Relaxed point defects in BaCu2TeSe (Pnma)

Each is one defect in a periodic cell, named by the atoms that it adds and removes. Nearby atoms may have rearranged, and its site needn't be the most stable one. Unless it was free, the lattice is the bulk crystal's, which may come from another functional.

One interstitial H atom (Ba12Cu24HSe12Te12, charge +1), loosely relaxed in r2SCAN:
61
Lattice="-9.946 0 0 0 0 -10.9808 0 -13.0096 0" pbc="T T T"
Se -6.256 -11.876 -10.56
Cu -9.562 -11.908 -10.47
Cu -9.111 -7.581 -10.479
Se -6.555 -7.548 -10.545
Cu -9.099 -3.249 -10.479
Se -6.551 -3.231 -10.536
H -7.835 -11.872 -10.277
Cu -5.387 -9.603 -9.916
Cu -5.472 -5.393 -9.911
Cu -5.464 -1.137 -9.879
Ba -2.607 -11.916 -9.067
Te -9.665 -9.744 -9.076
Ba -2.511 -7.564 -9.107
Te -9.668 -5.412 -9.09
Ba -2.52 -3.259 -9.115
Te -9.667 -1.075 -9.092
Te -4.7 -9.722 -7.373
Ba -7.486 -7.557 -7.356
Te -4.694 -5.402 -7.382
Ba -7.492 -3.25 -7.353
Te -4.703 -1.079 -7.36
Ba -7.485 -11.906 -7.331
Cu -0.494 -5.393 -6.557
Cu -0.497 -1.042 -6.564
Cu -0.5 -9.734 -6.547
Cu -4.134 -11.891 -5.982
Se -1.588 -11.898 -5.958
Cu -4.116 -7.551 -5.984
Se -1.561 -7.56 -5.96
Cu -4.091 -3.251 -5.989
Se -1.55 -3.225 -5.965
Se -8.355 -9.749 -5.04
Cu -5.81 -9.723 -4.995
Se -8.362 -5.417 -5.029
Cu -5.81 -5.4 -4.991
Se -8.374 -1.081 -5.032
Cu -5.857 -1.088 -4.995
Cu -9.441 -11.919 -4.518
Cu -9.442 -7.587 -4.431
Cu -9.442 -3.259 -4.422
Ba -2.437 -9.712 -3.658
Ba -2.442 -1.089 -3.659
Te -5.256 -11.91 -3.624
Te -5.231 -7.563 -3.597
Ba -2.437 -5.406 -3.623
Te -5.231 -3.231 -3.603
Te -0.24 -11.897 -1.961
Ba -7.406 -9.7 -1.888
Te -0.267 -7.565 -1.891
Ba -7.425 -5.393 -1.875
Te -0.275 -3.212 -1.884
Ba -7.409 -1.08 -1.877
Cu -4.078 -11.905 -1.321
Cu -4.466 -7.583 -1.066
Cu -4.467 -3.261 -1.072
Se -3.366 -9.754 -0.452
Cu -0.83 -9.742 -0.502
Cu -0.849 -5.39 -0.495
Cu -0.893 -1.035 -0.504
Se -3.392 -5.415 -0.442
Se -3.414 -1.062 -0.444

One interstitial H atom (Ba12Cu24HSe12Te12, charge -1), loosely relaxed in r2SCAN:
61
Lattice="-9.946 0 0 0 0 -10.9808 0 -13.0096 0" pbc="T T T"
Se -6.493 -11.891 -10.566
Se -6.558 -7.58 -10.56
Se -6.499 -3.274 -10.563
Cu -9.034 -11.919 -10.478
Cu -9.113 -7.593 -10.476
Cu -9.038 -3.274 -10.476
Cu -5.463 -9.714 -9.955
Cu -5.471 -5.438 -9.941
Cu -5.992 -1.079 -9.435
Ba -2.573 -11.97 -9.177
Ba -2.576 -3.236 -9.173
Te -9.853 -1.087 -9.209
Te -9.676 -9.765 -9.086
Ba -2.504 -7.592 -9.117
Te -9.684 -5.424 -9.085
H -7.231 -1.094 -8.443
Ba -7.492 -11.96 -7.395
Te -4.694 -9.738 -7.413
Ba -7.482 -7.583 -7.381
Te -4.689 -5.442 -7.406
Ba -7.489 -3.22 -7.394
Te -4.472 -1.083 -7.244
Cu -0.501 -1.077 -6.642
Cu -0.473 -9.712 -6.533
Cu -0.489 -5.44 -6.536
Se -1.517 -11.886 -5.977
Cu -4.057 -11.837 -5.988
Cu -4.138 -7.587 -5.982
Cu -4.062 -3.33 -5.979
Se -1.52 -3.273 -5.971
Se -1.582 -7.582 -5.937
Se -8.33 -9.746 -5.036
Cu -5.781 -9.741 -5.01
Se -8.332 -5.458 -5.047
Cu -5.784 -5.439 -5.01
Se -8.377 -1.103 -5.032
Cu -5.866 -1.096 -5.012
Cu -9.423 -11.917 -4.439
Cu -9.419 -7.604 -4.435
Cu -9.428 -3.307 -4.44
Ba -2.427 -1.088 -3.692
Te -5.23 -11.917 -3.638
Ba -2.414 -9.768 -3.625
Te -5.206 -7.588 -3.59
Ba -2.421 -5.419 -3.62
Te -5.224 -3.262 -3.626
Te -0.234 -11.918 -1.908
Ba -7.398 -9.742 -1.889
Te -0.245 -7.586 -1.901
Ba -7.405 -5.419 -1.892
Te -0.232 -3.246 -1.908
Ba -7.362 -1.081 -1.832
Cu -4.454 -11.918 -1.147
Cu -4.459 -7.597 -1.059
Cu -4.461 -3.288 -1.119
Cu -1.006 -1.083 -0.616
Se -3.37 -9.756 -0.473
Cu -0.813 -9.759 -0.5
Se -3.369 -5.442 -0.458
Cu -0.811 -5.409 -0.503
Se -3.457 -1.095 -0.539

One interstitial H atom (Ba12Cu24HSe12Te12, atomic moments summing to 0.7 μB), loosely relaxed in r2SCAN:
61
Lattice="-9.946 0 0 0 0 -10.9808 0 -13.0096 0" pbc="T T T"
Se -6.529 -12.016 -10.589
Se -6.526 -7.539 -10.585
Se -6.557 -3.267 -10.567
Cu -9.045 -12.011 -10.491
Cu -9.043 -7.596 -10.493
Cu -9.101 -3.299 -10.499
Cu -5.468 -5.385 -9.96
Cu -5.464 -1.137 -9.954
Cu -5.677 -9.782 -9.669
Te -9.719 -9.803 -9.167
Ba -2.504 -11.991 -9.123
Ba -2.507 -7.615 -9.12
Te -9.65 -5.458 -9.083
Ba -2.484 -3.296 -9.115
Te -9.648 -1.138 -9.081
H -6.991 -9.802 -8.783
Ba -7.447 -11.925 -7.404
Ba -7.449 -7.667 -7.4
Te -4.681 -5.444 -7.409
Ba -7.468 -3.285 -7.379
Te -4.683 -1.138 -7.408
Te -4.5 -9.797 -7.247
Cu -0.497 -9.782 -6.618
Cu -0.483 -5.422 -6.552
Cu -0.477 -1.117 -6.548
Cu -4.06 -12.044 -5.963
Cu -4.05 -7.541 -5.967
Cu -4.094 -3.287 -5.987
Se -1.528 -11.963 -5.949
Se -1.519 -7.6 -5.944
Se -1.555 -3.275 -5.943
Se -8.331 -5.468 -5.065
Se -8.334 -1.133 -5.06
Se -8.364 -9.813 -5.05
Cu -5.85 -9.8 -4.996
Cu -5.78 -5.452 -5.015
Cu -5.783 -1.119 -5.015
Cu -9.431 -12.002 -4.427
Cu -9.399 -7.633 -4.426
Cu -9.409 -3.309 -4.447
Te -5.217 -11.965 -3.604
Ba -2.444 -9.792 -3.643
Te -5.219 -7.615 -3.611
Ba -2.417 -5.452 -3.616
Te -5.207 -3.284 -3.607
Ba -2.418 -1.119 -3.613
Te -0.274 -11.929 -1.883
Ba -7.397 -9.784 -1.862
Te -0.265 -7.625 -1.889
Ba -7.416 -5.432 -1.913
Te -0.255 -3.274 -1.91
Ba -7.422 -1.119 -1.918
Cu -4.464 -12.023 -1.08
Cu -4.468 -7.588 -1.087
Cu -4.462 -3.307 -1.061
Cu -0.999 -9.769 -0.517
Cu -0.81 -5.442 -0.493
Cu -0.809 -1.102 -0.491
Se -3.539 -9.801 -0.384
Se -3.36 -5.453 -0.448
Se -3.36 -1.147 -0.445
